Relaxed structures: amorphous SiO2/HfO2 with an oxide layer of 75% Cs and 25% Gd

Each slab has the added oxide between SiO2 below and HfO2 above. Learned potentials melted, quenched and relaxed it. DFT then relaxed only its middle, for up to 12 steps.

A slab (Cs6Gd2Hf24O102Si24), relaxed in r2SCAN:
158
Lattice="10.5 0 0 0 10.5 0 0 0 30" pbc="T T F"
O 4.412 6.795 5.292
O 7.144 5.593 5.393
O 6.762 8.245 5.432
O 9.366 8.758 5.44
O 7.743 0.365 5.626
O 1.712 7.989 5.622
O 1.966 5.513 5.828
Si 6.051 6.814 5.807
O 9.973 4.476 5.875
Si 2.872 6.86 6.013
Si 7.913 9.271 6.021
O 7.751 3.126 6.171
Si 8.308 4.665 6.197
O 5.55 1.588 6.302
Si 0.274 8.526 6.26
Si 7.18 1.645 6.501
Si 0.908 4.649 6.734
O 0.64 10.018 6.751
O 3.124 0.401 6.853
O 1.903 3.441 7.257
Si 4.538 0.977 7.42
O 5.881 6.712 7.419
O 10.245 7.582 7.46
O 8.402 5.485 7.594
O 3.268 7.054 7.591
Si 1.796 0.036 7.723
O 7.734 9.245 7.67
O 4.245 4.676 7.795
O 7.498 1.3 8.079
O 0.429 5.288 8.167
Si 4.544 6.226 8.177
Si 9.655 6.299 8.245
Si 3.195 3.532 8.269
O 5.365 10.351 8.27
O 4.045 2.17 8.378
O 1.057 1.199 8.617
Si 6.973 10.341 8.628
O 2.264 9.379 8.768
O 8.989 6.613 9.653
O 4.89 6.101 9.755
Si 0.467 1.851 9.935
O 2.938 3.753 9.881
O 0.187 3.471 9.956
O 4.295 8.452 10.101
O 7.371 10.255 10.163
Cs 6.802 3.797 10.283
Si 2.766 8.962 10.262
O 6.846 7.704 10.537
O 9.659 1.214 10.618
O 1.671 7.864 10.716
Si 5.261 7.341 10.786
O 1.665 1.677 10.98
Si 8.345 7.158 11.07
Si 2.627 2.928 11.262
Si 0.244 4.208 11.438
O 0.167 5.773 11.396
O 2.917 10.106 11.404
O 5.403 0.389 11.598
O 9.63 8.073 11.609
Si 6.955 0.009 11.734
Si 0.592 7.314 11.824
Si 9.278 1.761 12.123
O 3.82 2.233 12.079
O 7.7 1.425 12.226
O 9.521 3.404 12.198
O 1.702 3.915 12.172
Si 3.947 0.544 12.287
O 7.899 6.183 12.264
O 4.897 7.049 12.319
O 7.252 9.379 12.795
O 10.228 1.148 13.227
O 1.287 7.289 13.245
Gd 6.622 7.475 13.714
O 3.832 0.11 13.791
Gd 2.804 8.554 14.315
Cs 3.738 4.79 14.497
O 1.123 9.853 14.587
Si 0.083 0.536 14.7
O 4.993 8.314 15.186
Cs 6.304 0.939 15.256
O 9.189 0.123 15.444
Cs 9.978 4.376 15.361
O 7.08 6.712 15.691
O 0.557 1.676 15.776
Cs 9.789 7.881 16.04
O 2.349 7.516 16.206
Hf 5.89 7.783 16.835
O 2.445 4.587 16.929
O 8.276 2.558 17.019
O 7.237 9.313 17.102
Hf 9.663 1.049 17.215
Cs 2.762 0.057 17.257
Hf 2.596 6.523 17.86
O 4.614 6.516 17.863
O 10.36 9.829 18.095
O 0.459 2.211 18.397
O 6.516 4.802 18.383
O 5.996 1.465 18.544
O 0.586 5.485 18.46
Hf 1.992 3.681 18.572
O 5.235 9.053 18.552
Hf 7.271 3.054 18.665
O 3.418 2.426 18.842
Hf 7 10.045 18.949
O 8.536 1.102 19.163
O 2.564 7.988 19.276
O 3.146 5.092 19.5
Hf 5.098 5.371 19.72
O 8.324 8.792 19.741
O 8.783 3.716 19.881
Hf 10.216 8.978 19.931
Hf 4.652 1.614 20.135
Hf 10.102 5.261 20.117
O 3.396 0.091 20.245
Hf 10.029 1.96 20.168
Hf 4.132 8.783 20.186
O 5.752 3.487 20.51
O 0.43 0.214 20.644
O 0.783 3.675 20.561
O 0.229 7.124 20.575
O 5.522 7.109 20.579
O 5.964 0.023 20.673
O 9.88 1.864 22.232
O 9.878 5.363 22.232
O 9.878 8.864 22.232
O 4.626 1.866 22.256
O 4.625 5.365 22.254
O 4.625 8.864 22.255
O 1.907 1.857 22.441
O 7.152 1.867 22.439
O 1.906 5.359 22.438
O 7.152 5.364 22.44
O 1.907 8.86 22.441
O 7.15 8.865 22.442
Hf 0.793 0.109 22.72
Hf 6.037 0.116 22.737
Hf 0.793 3.609 22.717
Hf 6.037 3.615 22.738
Hf 0.792 7.11 22.717
Hf 6.037 7.114 22.737
Hf 3.373 1.858 23.839
Hf 8.63 1.864 23.819
Hf 3.372 5.359 23.836
Hf 8.63 5.363 23.819
Hf 3.373 8.858 23.838
Hf 8.629 8.863 23.819
O 4.668 0.113 24.211
O 9.92 0.113 24.187
O 4.668 3.612 24.213
O 9.923 3.611 24.187
O 4.668 7.11 24.212
O 9.922 7.114 24.186
O 2.224 0.108 24.259
O 7.481 0.117 24.254
O 2.225 3.609 24.254
O 7.483 3.616 24.255
O 2.225 7.108 24.255
O 7.483 7.113 24.253

A slab (Cs6Gd2Hf24O102Si24), relaxed in r2SCAN:
158
Lattice="10.5 0 0 0 10.5 0 0 0 30" pbc="T T F"
O 4.008 6.889 5.194
O 0.987 2.714 5.332
O 1.86 5.415 5.32
O 1.375 8.033 5.378
O 0.278 0.039 5.524
O 5.607 4.732 5.564
O 6.736 7.254 5.579
O 9.162 8.438 5.732
Si 2.464 6.873 5.791
O 5.872 1.86 5.915
Si 5.41 6.345 5.888
Si 0.933 4.253 5.953
Si 0.179 8.973 6.031
O 9.908 4.815 6.059
Si 1.073 1.298 6.184
O 6.916 9.828 6.177
O 2.594 0.757 6.405
Si 6.163 3.413 6.381
O 7.766 3.491 6.4
Si 7.649 8.38 6.37
Si 6.219 0.589 6.912
Si 8.824 4.387 7.2
O 2.664 7.051 7.411
O 1.383 4.031 7.483
O 5.21 6.527 7.487
O 4.829 0.07 7.608
O 0.377 8.959 7.629
O 0.527 1.597 7.713
Si 3.307 0.58 7.86
O 5.564 3.476 7.882
O 8.032 5.595 7.879
O 7.292 1.156 8.024
O 7.77 8.082 7.98
Si 3.836 6.4 8.338
O 9.531 3.603 8.44
O 3.392 2.081 8.482
Si 0.557 3.048 8.462
O 3.46 4.846 8.46
Si 4.21 3.451 8.746
O 2.446 10.055 8.822
Si 8.041 6.805 8.959
Si 1.113 9.132 9.056
Si 7.401 1.631 9.565
O 9.394 6.827 9.847
O 4.206 7.097 9.762
O 1.351 7.699 9.793
O 1.211 3.123 9.939
O 8.842 1.161 10.023
O 6.809 6.513 9.971
O 0.138 9.909 10.078
O 7.212 3.176 10.218
O 4.567 3.377 10.28
O 6.058 1.146 10.45
Si 5.453 6.848 10.796
Si 0.254 6.994 10.825
Si 9.322 10.369 10.86
Si 5.82 2.689 10.983
O 8.093 9.329 11.018
O 0.707 5.418 11.141
Si 1.315 3.925 11.376
O 5.064 5.576 11.713
O 5.829 8.088 11.765
O 2.815 4.029 12.005
O 0.024 7.801 12.163
O 9.69 0.458 12.326
O 0.415 3.008 12.38
Si 7.145 8.954 12.352
O 5.447 3.083 12.515
Cs 8.297 5.19 12.468
Si 4.302 4.434 12.63
O 6.477 10.296 12.947
Cs 3.294 10.484 13.054
Si 10.148 1.814 13.243
O 8.026 8.171 13.43
O 8.8 2.493 13.819
O 4.277 4.842 14.128
Gd 10.155 9.231 14.129
O 0.606 0.986 14.224
Gd 7.029 1.188 14.435
O 1.682 8.582 14.752
Cs 5.076 7.454 15.115
O 8.434 10.484 15.444
O 5.325 0.889 15.777
Cs 9.41 5.939 16.218
O 10.234 8.87 16.471
Cs 0.897 2.383 16.627
Cs 4.332 3.853 16.659
Hf 1.739 8.545 16.698
O 7.5 8.055 17.001
O 2.321 6.641 17.063
O 3.177 9.88 17.055
Hf 8.615 9.799 17.303
Hf 4.982 0.092 17.499
O 7.015 0.606 18.087
O 9.795 0.599 18.367
O 5.699 5.754 18.392
O 5.37 8.802 18.522
O 0.292 4.964 18.559
O 1.098 8.189 18.721
O 4.728 1.632 18.8
Hf 6.975 7.308 18.756
Hf 1.865 6.168 18.931
O 1.782 1.791 19.336
O 3.147 4.561 19.314
O 8.286 5.924 19.304
O 8.531 8.727 19.28
Hf 6.735 1.658 19.782
O 8.541 2.71 19.868
Hf 10.373 1.585 19.991
Hf 4.792 5.267 20.069
O 3.388 6.989 20.085
Hf 10.265 8.557 20.111
Hf 9.647 4.827 20.155
Hf 3.406 1.638 20.31
Hf 4.425 8.654 20.266
O 3.293 10.246 20.376
O 5.692 3.355 20.579
O 0.395 6.648 20.634
O 6.061 0.029 20.706
O 5.909 7.077 20.664
O 0.432 10.319 20.744
O 0.483 3.402 20.77
O 4.581 1.627 22.303
O 9.832 1.63 22.291
O 4.581 5.126 22.303
O 9.835 5.132 22.288
O 4.578 8.634 22.303
O 9.832 8.64 22.289
O 1.863 1.631 22.494
O 7.11 1.628 22.497
O 1.864 5.128 22.491
O 7.11 5.131 22.489
O 1.861 8.632 22.496
O 7.107 8.631 22.49
Hf 0.749 3.379 22.774
Hf 5.996 3.379 22.783
Hf 0.751 6.88 22.772
Hf 5.995 6.88 22.784
Hf 0.747 10.383 22.776
Hf 5.993 10.38 22.786
Hf 3.333 1.627 23.889
Hf 8.587 1.629 23.879
Hf 3.332 5.125 23.887
Hf 8.586 5.131 23.873
Hf 3.331 8.629 23.89
Hf 8.584 8.631 23.875
O 9.88 3.381 24.245
O 9.883 6.883 24.242
O 2.185 3.38 24.31
O 4.63 3.375 24.259
O 7.44 3.383 24.305
O 2.188 6.877 24.305
O 4.63 6.878 24.259
O 7.441 6.882 24.303
O 2.186 10.381 24.31
O 4.629 10.379 24.264
O 7.439 10.378 24.308
O 9.881 10.383 24.252

A slab (Cs6Gd2Hf24O102Si24), relaxed in r2SCAN:
158
Lattice="10.5 0 0 0 10.5 0 0 0 30" pbc="T T F"
O 7.545 0.778 5.189
O 10.329 0.141 5.305
O 1.851 8.677 5.417
O 4.796 1.503 5.533
O 2.401 5.958 5.635
O 2.276 0.732 5.683
O 6.737 3.185 5.701
Si 8.825 0.057 5.918
Si 6.364 1.635 5.946
O 4.416 7.71 5.918
O 8.548 8.969 5.913
Si 1.202 10.078 6.011
O 6.147 5.694 6.113
Si 2.773 7.508 6.071
O 2.776 3.269 6.193
Si 3.366 1.736 6.3
O 0.393 4.509 6.649
Si 2.027 4.667 6.603
Si 6.69 4.343 6.814
O 9.346 6.672 6.854
Si 5.548 6.995 6.875
Si 8.456 7.984 7.178
O 8.913 0.657 7.45
O 8.212 4.478 7.356
O 6.854 7.806 7.387
O 6.475 1.238 7.529
Si 9.656 5.201 7.465
O 0.888 9.844 7.601
O 2.497 7.604 7.67
O 3.584 1.217 7.816
O 5.593 3.934 7.956
O 2.55 5.073 8.091
O 4.798 6.534 8.235
Si 7.773 1.135 8.512
O 9.142 8.653 8.483
Si 3.217 6.475 8.581
Si 0.05 9.358 8.903
O 10.115 5.268 9.012
O 8.335 2.535 9.099
Si 3.91 1.179 9.409
Si 5.491 3.581 9.566
O 7.537 0.107 9.734
O 5.297 1.996 9.666
O 0.944 8.385 9.784
O 10.083 0.044 9.969
O 2.74 2.079 10.066
O 2.861 6.75 10.136
O 4.168 4.297 10.184
O 4.063 10.329 10.293
Si 0.073 4.961 10.5
Si 8.221 3.072 10.634
O 6.782 3.893 10.552
O 1.411 4.11 10.579
Si 2.865 3.491 10.828
Si 8.721 0.209 10.901
Si 1.568 7.434 10.914
Cs 6.555 7.737 10.875
O 9.305 4.17 11.139
O 0.4 6.332 11.264
O 8.531 1.739 11.517
O 8.569 9.594 12.006
Si 4.355 10.459 11.972
O 5.708 0.713 12.303
O 1.951 8.116 12.283
O 3.163 3.415 12.402
O 3.079 0.784 12.615
O 4.343 8.945 12.578
Cs 5.815 5.071 13.428
Si 3.118 2.177 13.513
Si 3.13 8.177 13.47
O 8.289 7.448 13.578
Si 8.544 9.02 13.633
Cs 10.334 4.675 14.013
O 3.594 6.76 13.991
O 9.971 9.546 14.227
O 1.707 2.231 14.287
Gd 6.382 1.244 14.396
O 7.362 9.802 14.417
O 4.391 2.285 14.474
O 7.528 3.069 14.591
O 2.624 9.194 14.614
Gd 1.128 0.182 14.913
Cs 5.718 7.878 15.935
O 9.403 1.84 16.4
Hf 7.902 3.281 16.469
Cs 2.955 4.351 16.476
Cs 9.95 7.692 16.537
O 9.442 4.65 16.804
O 6.636 4.924 16.826
O 6.625 1.402 16.896
O 1.353 0.388 17.155
Hf 10.248 1.234 17.999
O 7.7 9.057 18.316
O 0.535 3.038 18.447
Hf 6.558 0.19 18.464
O 1.612 8.617 18.485
O 4.602 9.744 18.615
O 7.944 3.573 18.662
O 4.747 4.139 18.693
Hf 9.771 4.756 18.741
Hf 6.45 5.151 18.75
Hf 2.537 10.326 18.834
O 8.525 0.978 19.153
O 0.637 6.046 19.157
O 8.335 6.139 19.317
O 5.881 6.99 19.276
O 3.139 1.742 19.42
O 0.847 0.749 19.772
O 6.1 1.52 19.941
Hf 8.011 8.03 20.005
Hf 1.321 7.617 20.131
Hf 4.551 2.935 20.173
O 3.148 6.868 20.229
Hf 4.577 8.198 20.181
Hf 7.885 2.481 20.311
Hf 1.335 2.603 20.264
O 9.843 8.589 20.522
O 9.836 3.583 20.63
O 6.424 3.981 20.71
O 6.415 9.164 20.723
O 2.844 9.406 20.683
O 2.822 3.86 20.782
O 1.11 2.693 22.34
O 4.611 2.693 22.337
O 8.114 2.695 22.335
O 1.103 7.945 22.332
O 4.612 7.943 22.332
O 8.122 7.945 22.332
O 1.109 5.219 22.528
O 4.61 5.218 22.529
O 8.111 5.221 22.524
O 1.11 10.472 22.527
O 4.612 10.468 22.528
O 8.113 10.472 22.524
Hf 2.858 4.104 22.822
Hf 6.361 4.105 22.819
Hf 9.859 4.102 22.82
Hf 2.859 9.357 22.816
Hf 6.364 9.356 22.814
Hf 9.861 9.353 22.817
Hf 1.11 1.438 23.922
Hf 4.612 1.44 23.919
Hf 8.113 1.438 23.917
Hf 1.108 6.692 23.916
Hf 4.611 6.691 23.916
Hf 8.113 6.691 23.915
O 2.861 0.292 24.343
O 6.362 0.291 24.342
O 9.861 0.287 24.345
O 2.861 2.733 24.295
O 6.363 2.733 24.29
O 9.857 2.73 24.294
O 2.859 5.544 24.344
O 6.361 5.543 24.343
O 9.858 5.539 24.344
O 2.857 7.984 24.284
O 6.364 7.983 24.284
O 9.862 7.982 24.295

A slab (Cs6Gd2Hf24O102Si24), relaxed in r2SCAN:
158
Lattice="10.5 0 0 0 10.5 0 0 0 30" pbc="T T F"
O 3.939 5.173 5.207
O 6.318 6.711 5.184
O 1.421 1.264 5.438
O 8.316 8.392 5.363
O 9.181 1.003 5.504
O 1.202 4.577 5.502
O 3.978 0.631 5.639
O 0.269 9.429 5.639
O 8.992 4.563 5.701
O 10.44 6.802 5.71
O 5.67 9.144 5.671
O 6.534 1.057 5.863
Si 5.37 5.598 5.876
Si 6.825 8.054 5.945
Si 0.126 0.5 6.021
O 6.305 4.277 6.032
Si 2.709 4.539 6.095
Si 9.786 8.22 6.069
Si 10.389 5.257 6.183
Si 5.329 0.082 6.313
Si 2.78 1.459 6.307
O 3.137 3.019 6.392
Si 7.97 1.132 6.586
Si 7.769 4.099 6.691
O 8.038 2.604 7.221
O 4.993 6.322 7.276
O 2.613 5.385 7.479
O 0.086 0.824 7.634
O 7.034 8.044 7.574
O 9.595 8.329 7.684
O 8.042 10.459 7.697
O 2.591 0.856 7.808
O 10.423 5.112 7.818
O 5.168 0.045 7.936
O 7.86 4.992 8.04
Si 3.793 6.082 8.319
Si 8.206 8.943 8.263
Si 1.27 0.757 8.735
Si 9.235 4.966 8.91
O 3.244 7.397 9.07
O 4.443 5.08 9.403
O 1.195 9.801 9.469
Si 5.08 0.26 9.556
O 9.315 6.293 9.844
O 8.186 8.719 9.849
O 1.196 1.857 9.902
O 9.398 3.69 9.877
O 4.16 1.561 10.033
O 6.506 0.518 10.249
O 4.503 9.371 10.223
Si 3.667 8.027 10.511
Si 8.946 7.59 10.737
Si 4.895 5.269 10.94
Si 1.038 9.294 11.002
O 6.481 5.222 11.202
O 10.328 8.272 11.261
Si 9.104 3.269 11.429
O 4.351 6.784 11.356
O 2.369 8.444 11.398
Si 1.186 1.686 11.526
O 7.918 2.231 11.519
Si 4.141 2.329 11.501
O 4.179 3.973 11.632
Si 6.859 1.004 11.809
O 0.876 0.131 11.916
O 8.097 7.117 12.018
O 2.648 2.036 12.134
O 0.02 2.678 12.053
O 5.399 1.721 12.312
O 8.774 4.598 12.282
Si 7.506 5.634 12.449
O 7.375 10.434 12.812
Cs 1.013 5.746 13.07
O 6.836 5.649 13.87
Cs 5.913 8.697 14.365
O 9.879 5.35 15.154
Cs 10.086 1.956 15.798
Cs 4.157 5.543 15.752
Cs 4.577 1.6 15.878
Cs 10.171 8.77 15.925
Gd 7.811 5.308 15.991
O 6.593 3.65 16.644
O 6.81 7.15 16.567
O 1.532 6.772 16.68
O 1.595 0.276 16.834
O 1.801 3.894 16.764
Hf 0.305 5.243 16.89
O 9.114 4.137 17.621
O 9.285 6.584 17.945
O 6.082 1.682 18.445
O 3.496 1.975 18.44
O 5.988 9.193 18.379
O 8.616 1.638 18.508
Hf 7.334 3.397 18.46
Hf 7.267 7.457 18.453
O 8.566 9.117 18.51
Hf 2.127 0.396 18.64
O 3.777 5.328 18.556
O 3.175 9.097 18.611
Hf 2.4 3.697 18.708
Gd 2.219 7.091 18.795
O 7.022 5.421 18.895
Hf 7.213 0.144 19.041
O 0.884 5.047 19.018
O 1.042 2.282 19.203
Hf 9.554 5.609 19.748
O 0.467 10.4 19.688
O 0.459 7.31 20.031
O 5.843 7.306 19.958
Hf 4.626 8.986 20.044
Hf 9.859 1.801 20.057
Hf 4.752 1.906 20.096
O 5.951 3.573 20.126
Hf 5.069 5.437 20.111
Hf 9.799 8.863 20.125
O 8.901 3.665 20.368
O 5.873 0.164 20.506
O 3.347 0.287 20.531
O 3.391 3.637 20.543
O 8.466 7.225 20.494
O 8.587 0.177 20.611
O 3.491 7.203 20.597
O 4.551 1.939 22.177
O 9.801 1.938 22.175
O 4.552 5.444 22.176
O 9.801 5.448 22.173
O 4.552 8.945 22.176
O 9.803 8.945 22.174
O 2.024 1.948 22.37
O 7.273 1.949 22.37
O 2.024 5.448 22.371
O 7.273 5.448 22.369
O 2.024 8.947 22.369
O 7.275 8.946 22.37
Hf 3.14 0.198 22.66
Hf 8.39 0.198 22.658
Hf 3.138 3.698 22.663
Hf 8.387 3.699 22.659
Hf 3.139 7.199 22.66
Hf 8.39 7.198 22.657
Hf 0.553 1.945 23.759
Hf 5.804 1.945 23.761
Hf 0.553 5.447 23.759
Hf 5.804 5.447 23.761
Hf 0.553 8.946 23.759
Hf 5.805 8.946 23.76
O 4.511 0.198 24.132
O 9.76 0.197 24.131
O 4.511 3.697 24.134
O 9.761 3.699 24.129
O 4.511 7.201 24.133
O 9.76 7.199 24.131
O 1.701 0.197 24.183
O 6.952 0.197 24.183
O 1.701 3.697 24.187
O 6.952 3.699 24.186
O 1.701 7.197 24.184
O 6.953 7.195 24.185

A slab (Cs6Gd2Hf24O102Si24), relaxed in r2SCAN:
158
Lattice="10.5 0 0 0 10.5 0 0 0 30" pbc="T T F"
O 1.486 5.811 5.059
O 2.027 2.975 5.315
O 1.448 0.438 5.353
O 0.643 8.482 5.415
O 9.312 0.175 5.734
O 3.98 1.221 5.73
O 10.128 4.132 5.812
Si 1.259 4.335 5.772
O 6.756 0.891 5.896
Si 2.407 1.551 6.048
Si 1.515 7.2 5.968
O 5.111 9.277 5.976
Si 0.287 9.986 5.975
O 3.102 7.544 6.182
Si 5.26 0.381 6.301
Si 8.188 0.898 6.708
Si 4.492 8.036 6.86
O 8.543 2.497 7.034
O 7.865 5.227 6.988
Si 9.067 4.085 7.067
O 5.612 6.841 7.055
O 1.867 4.511 7.275
O 0.76 6.857 7.374
O 0.387 9.993 7.598
O 2.063 1.444 7.679
O 5.217 0.581 7.901
Si 6.961 6.324 7.854
O 8.077 10.421 8.053
Si 0.943 5.465 8.195
O 10.018 4.666 8.318
O 7.754 7.709 8.287
O 4.125 8.691 8.316
Si 0.948 0.635 8.599
Si 7.727 9.161 9.014
Si 4.861 9.972 9.01
O 10.494 1.84 9.052
O 6.363 5.45 9.057
O 6.238 9.341 9.589
O 1.3 5.7 9.755
O 1.45 10.35 9.927
O 8.69 9.089 10.3
O 4.192 0.119 10.353
O 8.552 1.7 10.623
Si 10.06 2.236 10.558
Si 6.262 5.163 10.608
O 10.263 3.771 10.871
O 4.775 4.702 11.03
Si 0.313 5.267 11.01
O 9.468 6.202 11.023
O 7.306 4.03 11.12
O 6.219 1.308 11.408
O 6.801 6.501 11.404
Si 1.131 10.485 11.545
O 0.377 1.417 11.675
Cs 3.496 7.673 11.742
Si 4.707 0.81 11.803
Si 7.713 1.311 11.933
Si 9.003 9.171 11.882
O 0.092 9.292 11.984
O 3.972 2.327 12.057
Si 8.287 6.433 12.105
O 1.134 5.474 12.346
Si 4.457 3.848 12.426
O 2.314 10.383 12.556
O 8.215 10.412 12.573
Si 7.377 3.902 12.759
O 8.532 7.883 12.766
O 8.005 2.453 13.097
O 4.746 10.487 13.141
O 3.412 4.734 13.224
O 8.247 5.213 13.222
O 5.86 3.973 13.273
Si 1.806 4.782 13.731
O 1.401 3.229 13.887
Gd 2.735 1.454 14.241
O 1.611 5.871 14.848
O 4.442 2.27 15.127
Cs 6.472 10.177 15.482
Cs 2.44 8.484 15.615
Cs 9.874 3.129 15.959
Cs 4.633 5.664 15.972
Cs 9.544 6.908 16.114
O 2.439 0.81 16.354
O 6.821 7.46 16.754
Hf 3.931 2.352 17.039
O 2.439 3.684 17.02
O 5.566 3.57 17.469
O 5.088 1.081 18.374
O 0.192 2.255 18.472
O 0.289 8.69 18.502
Gd 1.522 0.283 18.598
O 8.177 5.449 18.557
O 0.379 5.625 18.621
Hf 7.015 7.353 18.629
O 8.118 9.233 18.644
O 2.862 8.825 18.674
O 7.768 2.033 18.837
O 2.875 5.614 18.816
O 2.823 2.101 18.868
Hf 1.589 3.825 18.877
Hf 6.789 3.952 18.962
Hf 1.565 7.235 19.217
O 5.68 8.776 19.217
Hf 6.732 0.168 19.27
O 5.73 5.898 19.287
Hf 9.439 2.081 20.137
O 10.487 0.301 20.206
Hf 9.47 5.514 20.215
Hf 9.502 9.027 20.175
Hf 4.188 1.874 20.3
O 5.311 3.566 20.279
Hf 4.131 5.343 20.305
Hf 4.051 9.137 20.279
O 0.081 3.801 20.42
O 8.148 7.295 20.57
O 2.817 0.229 20.664
O 2.808 3.78 20.7
O 8.074 3.871 20.691
O 0.217 7.272 20.655
O 3.111 7.274 20.737
O 5.387 0.292 20.758
O 8.08 0.252 20.76
O 4.003 2.021 22.364
O 9.25 2.03 22.353
O 4.007 5.523 22.362
O 9.252 5.528 22.356
O 4.007 9.016 22.367
O 9.254 9.025 22.357
O 1.476 2.016 22.549
O 6.723 2.031 22.556
O 1.477 5.515 22.55
O 6.725 5.533 22.561
O 1.481 9.015 22.555
O 6.725 9.028 22.56
Hf 2.593 0.267 22.847
Hf 7.838 0.28 22.84
Hf 2.593 3.768 22.842
Hf 7.838 3.78 22.841
Hf 2.595 7.264 22.845
Hf 7.84 7.279 22.845
Hf 0.003 2.018 23.936
Hf 0.004 5.516 23.94
Hf 0.005 9.017 23.941
Hf 5.254 2.026 23.95
Hf 5.254 5.526 23.952
Hf 5.256 9.023 23.954
O 3.957 0.273 24.326
O 9.207 0.28 24.311
O 3.96 3.775 24.319
O 9.211 3.776 24.313
O 3.957 7.267 24.327
O 9.209 7.274 24.318
O 1.148 0.266 24.364
O 6.4 0.277 24.369
O 1.152 3.765 24.363
O 6.403 3.777 24.372
O 1.149 7.263 24.364
O 6.402 7.279 24.378

A slab (Cs6Gd2Hf24O102Si24), relaxed in r2SCAN:
158
Lattice="10.5 0 0 0 10.5 0 0 0 30" pbc="T T F"
O 3.78 10.468 5.074
O 1.109 0.936 5.153
O 6.567 9.819 5.333
O 9.047 0.356 5.363
O 8.426 7.992 5.491
Si 2.573 0.771 5.833
Si 8.095 9.594 5.865
Si 10.237 1.318 5.988
O 10.096 2.97 5.998
O 6.473 6.124 5.99
Si 5.128 10.182 5.998
O 3.135 2.263 6.172
O 8.878 5.301 6.237
Si 7.968 6.648 6.347
O 5.051 3.951 6.517
O 5.435 1.147 6.68
O 4.681 8.892 6.883
Si 4.541 2.48 6.968
Si 9.962 4.317 6.96
Si 5.628 5.337 7.14
O 0.673 5.413 7.239
O 2.347 10.496 7.269
O 10.433 0.871 7.542
O 8.275 9.634 7.478
O 4.578 6.407 7.748
O 2.32 7.533 7.658
O 7.896 7.128 7.916
Si 3.906 7.888 7.897
Si 0.96 6.769 8.133
O 10.276 7.886 8.121
O 6.603 4.826 8.339
Si 1.273 0.52 8.373
O 9.624 3.639 8.407
Si 8.754 8.41 8.429
O 4.354 2.448 8.575
O 1.845 1.831 9.106
Cs 6.63 0.833 9.316
O 4.009 8.408 9.389
O 1.347 6.152 9.61
O 0.868 9.962 9.555
Si 3.343 2.164 9.827
Si 6.803 5.375 9.903
O 8.48 8.971 9.891
O 3.617 0.398 9.989
Si 9.39 3.914 9.983
O 2.811 3.778 10.089
O 8.408 5.202 10.192
O 6.362 6.87 10.383
Si 1.716 4.854 10.549
O 8.64 2.609 10.6
Si 3.816 9.443 10.612
O 0.248 4.156 10.785
O 6.025 4.359 10.879
O 4.505 2.215 11.104
Si 1.047 9.882 11.181
O 5.204 9.13 11.438
O 2.464 9.138 11.506
Si 8.686 9.296 11.475
O 8.258 0.334 11.804
O 0.971 0.855 11.827
Si 6.106 7.771 11.764
O 10.257 9.042 11.787
Si 5.434 3.251 11.882
O 2.276 5.349 12
Si 8.348 1.95 12.069
O 7.632 8.319 12.204
O 6.834 2.506 12.5
O 9.61 2.279 13.036
O 1.779 3.009 13.025
O 4.423 3.885 13.004
O 5.542 6.958 12.982
Si 0.732 1.741 13.203
Si 2.779 4.29 13.157
Cs 8.527 5.539 13.78
O 1.024 1.008 14.551
O 2.751 4.978 14.582
Gd 4.594 6.261 14.882
Cs 3.985 1.565 15.451
O 6.453 5.536 15.69
Cs 1.103 8.996 16.106
O 3.894 7.593 16.293
Cs 6.892 9.052 16.427
Cs 0.953 3.649 16.457
O 8.627 0.8 17.304
O 8.447 3.664 17.408
Hf 7.125 5.224 17.499
O 8.419 6.816 17.525
O 5.545 0.873 17.793
O 5.802 3.55 17.889
Hf 7.169 1.988 17.993
Gd 3.867 7.437 18.506
O 2.9 5.328 18.687
O 5.633 5.951 18.723
O 2.673 9.455 18.666
O 0.363 2.159 18.923
O 5.32 9.023 18.919
O 10.428 8.979 18.895
O 3.305 2.142 18.952
O 0.113 5.532 18.967
Hf 9.514 0.395 19.107
Hf 4.201 3.939 19.239
Hf 4.186 0.247 19.259
Hf 9.495 3.72 19.341
Hf 9.356 7.199 19.281
O 8.252 2.119 19.64
O 8.055 5.072 19.607
O 7.935 9.944 19.596
O 2.508 7.389 20.346
Hf 1.472 9.13 20.413
Hf 1.672 2.09 20.54
Hf 1.566 5.616 20.457
O 7.794 7.452 20.453
Hf 6.471 9.084 20.549
Hf 6.481 5.83 20.608
O 2.632 0.338 20.738
O 2.643 3.872 20.73
O 5.314 0.238 20.918
O 0.105 0.366 20.881
O 5.333 4.146 20.851
O 0.096 3.844 20.991
O 0.094 7.311 20.952
O 5.281 7.387 21.029
O 1.294 2.128 22.615
O 6.547 2.129 22.621
O 1.297 5.624 22.614
O 6.546 5.63 22.622
O 1.296 9.126 22.615
O 6.549 9.125 22.62
O 4.021 2.131 22.817
O 9.267 2.129 22.809
O 4.019 5.632 22.816
O 9.269 5.632 22.808
O 4.019 9.133 22.817
O 9.271 9.129 22.809
Hf 5.135 0.381 23.109
Hf 10.384 0.381 23.097
Hf 5.135 3.883 23.106
Hf 10.383 3.88 23.095
Hf 5.133 7.383 23.108
Hf 10.385 7.38 23.096
Hf 2.548 2.13 24.202
Hf 7.801 2.128 24.203
Hf 2.547 5.628 24.202
Hf 7.802 5.63 24.203
Hf 2.546 9.129 24.203
Hf 7.803 9.127 24.203
O 1.255 0.38 24.57
O 3.695 0.381 24.632
O 6.509 0.379 24.578
O 8.95 0.379 24.625
O 1.254 3.881 24.57
O 3.695 3.88 24.63
O 6.507 3.883 24.578
O 8.948 3.88 24.622
O 1.253 7.38 24.57
O 3.693 7.38 24.631
O 6.507 7.385 24.578
O 8.95 7.378 24.626
